Relaxed structures: P63/mmc PtSb(10-11) on Fm-3m LaBi(100)

5 cells of PtSb(10-11) on 6 of LaBi(100), with [2-1-1-3] along [001]; the film is strained by +0.8% and −4.6% in the plane and +3.6% along its normal. The learned potential PET-MAD placed the film on the substrate, for up to three pairs of terminations. DFT then relaxed up to 6 Å on each side of the interface, with the rest of the substrate held and the rest of the film rigid, and the same atoms of each slab alone.

The interface (24 Bi, 24 La, 40 Pt and 40 Sb atoms), relaxed in r2SCAN+rVV10:
128
Lattice="4.6882 4.6882 0 -14.0646 14.0646 0 0 0 36" pbc="T T F"
Bi -0.005 0.016 6.555
Bi -4.693 4.704 6.555
Bi -0.005 4.704 6.555
Bi -9.381 9.392 6.555
Bi -4.693 9.392 6.555
Bi -9.381 14.08 6.555
La -2.348 2.364 6.689
La 2.341 2.364 6.689
La -7.036 7.052 6.689
La -2.348 7.052 6.689
La -11.724 11.74 6.689
La -7.036 11.74 6.689
La -0.002 0.012 9.844
La -4.69 4.701 9.844
La -0.002 4.701 9.844
La -9.378 9.389 9.844
La -4.69 9.389 9.844
La -9.378 14.077 9.844
Bi -2.351 2.354 9.901
Bi 2.337 2.354 9.901
Bi -7.039 7.042 9.901
Bi -2.351 7.042 9.901
Bi -11.727 11.73 9.901
Bi -7.039 11.73 9.901
La 2.307 2.397 13.134
La 2.32 7.009 13.056
Bi -9.434 14.05 13.089
Bi -0.074 4.677 13.195
La -2.373 7.036 13.163
La -6.963 7.088 13.219
Bi -0.008 9.351 13.234
Bi -4.648 9.46 13.233
La -7.006 11.768 13.196
Bi -14.034 14.073 13.223
La -7.067 16.373 13.151
Bi -9.312 9.397 13.291
Bi 2.223 6.697 16.127
La -9.719 14.115 16.303
Bi 2.264 2.523 16.433
Bi -2.449 6.951 16.449
Bi -7.11 16.233 16.386
Bi -6.772 7.162 16.547
Bi -7.189 12.075 16.515
La -4.484 9.549 16.624
La -0.306 4.499 16.667
La -0.031 9.104 16.697
La -9.313 9.455 16.836
La -13.867 14.019 16.815
Pt 2.393 4.78 18.152
Pt -4.569 6.861 18.35
Pt -7.667 14.288 18.355
Pt -2.439 3.018 18.631
Pt -6.241 10.634 18.595
Pt -2.156 7.857 19.198
Sb -10.013 13.282 19.592
Sb -1.746 10.406 19.732
Pt -12.594 14.32 19.681
Sb 0.151 6.654 19.764
Sb 2.096 2.873 19.897
Sb -8.159 9.462 19.891
Pt -0.33 4.034 20.023
Sb -2.927 5.229 19.988
Sb -8.375 16.387 19.999
Sb -4.755 8.928 20.134
Pt -4.135 11.545 20.069
Sb -0.871 1.369 20.172
Pt -10.599 10.697 20.165
Sb -6.508 12.787 20.262
Pt -0.392 8.727 21.376
Pt -10.423 15.309 21.423
Pt -8.505 11.613 21.549
Pt 1.683 5.022 21.63
Pt -6.792 7.883 21.602
Pt -2.876 5.124 22.785
Sb -12.516 14.336 22.793
Sb -0.43 4.019 22.855
Sb -2.264 7.731 22.885
Sb -4.161 11.502 22.876
Sb -5.981 15.308 22.869
Pt -0.925 1.369 22.982
Pt -4.679 8.871 22.951
Pt -8.443 16.407 22.959
Pt -6.619 12.67 23.125
Sb 3.146 3.393 23.323
Sb -5.339 6.197 23.262
Sb 1.229 7.196 23.281
Sb -9.096 13.762 23.27
Sb -7.167 9.993 23.366
Pt 0.987 2.36 24.616
Pt -0.889 6.111 24.616
Pt -2.764 9.861 24.616
Pt -11.203 12.674 24.616
Pt -4.639 13.612 24.616
Sb -1.076 1.325 25.971
Sb -2.951 5.075 25.971
Sb -4.827 8.826 25.971
Sb -6.702 12.577 25.971
Sb -8.577 16.327 25.971
Pt 2.996 3.361 26.194
Pt -5.443 6.175 26.194
Pt 1.121 7.112 26.194
Pt -7.318 9.925 26.194
Pt -9.193 13.676 26.194
Sb 0.531 4.473 26.375
Sb -1.344 8.224 26.375
Sb -9.783 11.036 26.375
Sb -3.219 11.974 26.375
Sb -11.658 14.787 26.375
Pt -1.551 3.431 27.731
Pt -3.426 7.181 27.731
Pt -5.302 10.932 27.731
Pt -13.74 13.745 27.731
Pt -7.177 14.682 27.731
Pt 0.588 4.504 29.034
Pt -1.288 8.255 29.034
Pt -9.726 11.068 29.034
Pt -3.163 12.005 29.034
Pt -11.602 14.818 29.034
Sb 2.93 3.332 29.057
Sb -5.509 6.145 29.057
Sb 1.055 7.083 29.057
Sb -7.384 9.896 29.057
Sb -9.259 13.646 29.057
Sb -0.025 1.85 29.483
Sb -1.9 5.601 29.483
Sb -3.776 9.352 29.483
Sb -5.651 13.102 29.483
Sb -7.526 16.853 29.483

The strained slab of P63/mmc PtSb(10-11) alone (40 Pt and 40 Sb atoms), relaxed in r2SCAN+rVV10:
80
Lattice="4.6882 4.6882 0 -14.0646 14.0646 0 0 0 24" pbc="T T F"
Pt -2.38 2.992 6.597
Pt -4.254 6.743 6.596
Pt -6.129 10.493 6.597
Pt -8.005 14.243 6.598
Pt -9.881 17.993 6.597
Sb 2.077 2.871 7.491
Sb 0.202 6.62 7.489
Sb -8.236 9.436 7.492
Sb -1.672 10.372 7.491
Sb -10.112 13.186 7.491
Sb -0.913 1.38 7.978
Pt -0.294 4.026 7.982
Sb -2.788 5.131 7.977
Pt -2.167 7.776 7.982
Sb -4.661 8.881 7.979
Pt -4.043 11.528 7.982
Sb -6.537 12.632 7.979
Pt -12.484 14.342 7.983
Pt -5.92 15.28 7.982
Sb -8.413 16.382 7.978
Pt 1.748 5.079 9.396
Pt -6.69 7.893 9.396
Pt -0.128 8.833 9.396
Pt -8.564 11.639 9.396
Pt -10.439 15.39 9.396
Sb -0.348 4.02 10.722
Sb -2.223 7.77 10.722
Sb -4.097 11.522 10.722
Sb -12.537 14.334 10.723
Sb -5.973 15.272 10.722
Pt -0.949 1.377 10.967
Pt -2.823 5.127 10.967
Pt -4.698 8.879 10.966
Pt -6.573 12.63 10.966
Pt -8.45 16.379 10.967
Sb 3.145 3.425 11.153
Sb -5.292 6.239 11.155
Sb 1.27 7.176 11.153
Sb -7.167 9.989 11.155
Sb -9.043 13.739 11.154
Pt 1.054 2.382 12.492
Pt -0.821 6.133 12.492
Pt -2.696 9.883 12.492
Pt -11.135 12.696 12.492
Pt -4.572 13.634 12.492
Sb -1.008 1.347 13.846
Sb -2.884 5.097 13.846
Sb -4.759 8.848 13.846
Sb -6.634 12.598 13.846
Sb -8.509 16.349 13.846
Pt 3.064 3.383 14.07
Pt -5.375 6.196 14.07
Pt 1.188 7.134 14.07
Pt -7.25 9.947 14.07
Pt -9.126 13.697 14.07
Sb 0.599 4.495 14.25
Sb -1.277 8.245 14.25
Sb -9.715 11.058 14.25
Sb -3.152 11.996 14.25
Sb -11.591 14.809 14.25
Pt -1.484 3.452 15.607
Pt -3.359 7.203 15.607
Pt -5.234 10.953 15.607
Pt -13.673 13.766 15.607
Pt -7.109 14.704 15.607
Sb 2.997 3.354 16.933
Pt 0.655 4.526 16.91
Sb -5.441 6.167 16.933
Sb 1.122 7.104 16.933
Pt -1.22 8.276 16.91
Sb -7.317 9.917 16.933
Pt -9.659 11.089 16.91
Pt -3.095 12.027 16.91
Sb -9.192 13.668 16.933
Pt -11.534 14.84 16.91
Sb 0.042 1.872 17.359
Sb -1.833 5.623 17.359
Sb -3.708 9.373 17.359
Sb -12.147 12.186 17.359
Sb -5.583 13.124 17.359

The interface (24 Bi, 24 La, 40 Pt and 40 Sb atoms), relaxed in r2SCAN+rVV10:
128
Lattice="4.6882 4.6882 0 -14.0646 14.0646 0 0 0 38.4" pbc="T T F"
Bi -0.005 0.016 7.58
Bi -4.693 4.704 7.58
Bi -0.005 4.704 7.58
Bi -9.381 9.392 7.58
Bi -4.693 9.392 7.58
Bi -9.381 14.08 7.58
La -2.348 2.364 7.714
La 2.341 2.364 7.714
La -7.036 7.052 7.714
La -2.348 7.052 7.714
La -11.724 11.74 7.714
La -7.036 11.74 7.714
La -0.002 0.012 10.868
Bi -2.351 2.354 10.925
Bi 2.337 2.354 10.925
La -4.69 4.701 10.868
La -0.002 4.701 10.868
Bi -7.039 7.042 10.925
Bi -2.351 7.042 10.925
La -9.378 9.389 10.868
La -4.69 9.389 10.868
Bi -11.727 11.73 10.925
Bi -7.039 11.73 10.925
La -9.378 14.077 10.868
Bi -4.724 9.352 14.096
Bi 0.037 0.059 14.249
La -2.348 2.35 14.177
La 2.377 2.401 14.214
Bi 0.004 4.688 14.222
La -2.377 6.982 14.158
Bi -0.054 9.347 14.18
La -11.714 11.745 14.193
La -7.065 11.722 14.193
La -2.397 11.691 14.189
Bi -9.373 14.096 14.217
Bi -4.716 14.051 14.264
La -4.873 9.165 17.281
Bi -2.423 6.989 17.395
Bi 2.232 7.131 17.39
Bi 2.451 2.585 17.541
La -0.146 9.336 17.533
Bi -7.066 11.581 17.459
Bi -11.637 11.769 17.456
La -0.016 4.75 17.608
Bi -2.505 11.538 17.584
La -9.336 14.116 17.579
La 0.137 0.171 17.655
La -4.725 14.019 17.741
Sb -1.107 1.853 20.131
Sb -3.031 5.632 20.131
Pt 1.03 7.593 20.067
Pt 2.864 3.818 20.171
Pt -5.623 6.671 20.2
Pt -7.46 10.453 20.184
Sb -6.788 13.176 20.175
Sb -8.68 16.724 20.154
Sb -4.883 9.361 20.345
Sb -9.864 11.56 20.521
Pt -9.296 14.102 20.527
Sb -1.322 8.741 20.633
Sb -3.244 12.581 20.611
Sb -11.673 15.257 20.564
Sb 0.574 5.068 20.742
Pt -1.634 3.916 21.847
Pt -13.812 14.181 21.835
Pt -3.466 7.673 21.885
Pt -5.405 11.514 21.881
Pt -7.246 15.323 21.975
Sb -7.468 10.423 23.128
Sb 2.855 3.861 23.153
Sb -5.57 6.671 23.157
Sb 1.012 7.645 23.21
Sb -9.317 14.206 23.3
Pt 0.393 5.011 23.413
Pt -1.431 8.728 23.396
Pt -9.876 11.546 23.442
Pt -3.35 12.485 23.43
Pt -11.819 15.291 23.409
Sb -0.201 2.337 23.685
Sb -2.085 6.064 23.675
Sb -3.932 9.836 23.69
Sb -12.376 12.684 23.728
Sb -5.829 13.593 23.674
Pt -4.185 5.045 25.023
Pt 2.393 5.981 24.986
Pt -6.048 8.806 24.965
Pt -7.916 12.535 25.001
Pt -9.83 16.323 24.991
Sb 0.289 4.941 26.316
Sb -1.586 8.691 26.316
Sb -10.025 11.504 26.316
Sb -3.461 12.442 26.316
Sb -11.9 15.255 26.316
Pt -0.301 2.299 26.536
Pt -2.176 6.05 26.536
Pt -4.051 9.8 26.536
Pt -12.49 12.613 26.536
Pt -5.927 13.551 26.536
Sb -2.785 3.401 26.771
Sb 3.779 4.339 26.771
Sb -4.66 7.152 26.771
Sb -6.535 10.902 26.771
Sb -8.41 14.653 26.771
Pt 1.692 3.302 28.113
Pt -0.183 7.053 28.113
Pt -8.622 9.866 28.113
Pt -2.058 10.803 28.113
Pt -10.497 13.616 28.113
Sb -0.363 2.249 29.434
Sb -2.238 5.999 29.434
Sb -4.114 9.75 29.434
Sb -12.552 12.563 29.434
Sb -5.989 13.5 29.434
Pt -2.841 3.351 29.57
Pt 3.722 4.288 29.57
Pt -4.716 7.101 29.57
Pt -6.592 10.852 29.57
Pt -8.467 14.602 29.57
Sb 1.376 5.463 30.02
Sb -7.062 8.276 30.02
Sb -0.499 9.214 30.02
Sb -8.938 12.027 30.02
Sb -10.813 15.777 30.02
Pt -0.738 4.405 30.847
Pt -2.613 8.155 30.847
Pt -4.488 11.906 30.847
Pt -12.927 14.719 30.847
Pt -6.364 15.656 30.847

The strained slab of P63/mmc PtSb(10-11) alone (40 Pt and 40 Sb atoms), relaxed in r2SCAN+rVV10:
80
Lattice="4.6882 4.6882 0 -14.0646 14.0646 0 0 0 24" pbc="T T F"
Sb -1.316 1.765 6.639
Sb -3.192 5.516 6.639
Sb -5.067 9.266 6.639
Sb -6.942 13.017 6.639
Sb -8.817 16.767 6.639
Sb 0.446 4.987 7.037
Sb -1.429 8.737 7.036
Sb -9.867 11.55 7.037
Sb -3.304 12.488 7.037
Sb -11.743 15.301 7.037
Pt 2.775 3.806 7.155
Pt -5.664 6.618 7.155
Pt 0.9 7.556 7.155
Pt -7.539 10.369 7.155
Pt -9.415 14.12 7.155
Pt -1.62 3.967 8.373
Pt -3.495 7.718 8.373
Pt -5.37 11.468 8.373
Pt -13.809 14.281 8.373
Pt -7.245 15.218 8.373
Sb 2.903 3.878 9.798
Sb -5.536 6.691 9.798
Sb 1.028 7.629 9.798
Sb -7.411 10.442 9.798
Sb -9.286 14.192 9.798
Pt 0.444 4.992 9.861
Pt -1.431 8.742 9.861
Pt -9.87 11.555 9.861
Pt -3.307 12.493 9.861
Pt -11.745 15.306 9.861
Sb -0.19 2.332 10.109
Sb -2.065 6.083 10.109
Sb -3.94 9.833 10.109
Sb -12.379 12.646 10.109
Sb -5.815 13.584 10.109
Pt -4.157 5.038 11.516
Pt 2.407 5.976 11.516
Pt -6.032 8.789 11.516
Pt -7.907 12.539 11.516
Pt -9.782 16.29 11.516
Sb 0.315 4.93 12.821
Sb -1.56 8.68 12.821
Sb -9.998 11.493 12.821
Sb -3.435 12.431 12.821
Sb -11.874 15.244 12.821
Pt -0.275 2.288 13.041
Pt -2.15 6.039 13.041
Pt -4.026 9.79 13.041
Pt -12.464 12.602 13.041
Pt -5.901 13.54 13.041
Sb -2.759 3.391 13.276
Sb 3.805 4.328 13.276
Sb -4.634 7.141 13.276
Sb -6.509 10.892 13.276
Sb -8.384 14.642 13.276
Pt 1.718 3.291 14.618
Pt -0.157 7.042 14.618
Pt -8.596 9.855 14.618
Pt -2.032 10.793 14.618
Pt -10.471 13.605 14.618
Sb -0.337 2.238 15.94
Sb -2.212 5.989 15.94
Sb -4.088 9.739 15.94
Sb -12.526 12.552 15.94
Sb -5.963 13.49 15.94
Pt -2.815 3.34 16.075
Pt 3.748 4.278 16.075
Pt -4.691 7.09 16.075
Pt -6.566 10.841 16.075
Pt -8.441 14.592 16.075
Sb 1.402 5.453 16.526
Sb -7.036 8.266 16.526
Sb -0.473 9.203 16.526
Sb -8.912 12.016 16.526
Sb -10.787 15.767 16.526
Pt -0.712 4.394 17.352
Pt -2.587 8.145 17.352
Pt -4.462 11.895 17.352
Pt -12.901 14.708 17.352
Pt -6.338 15.646 17.352
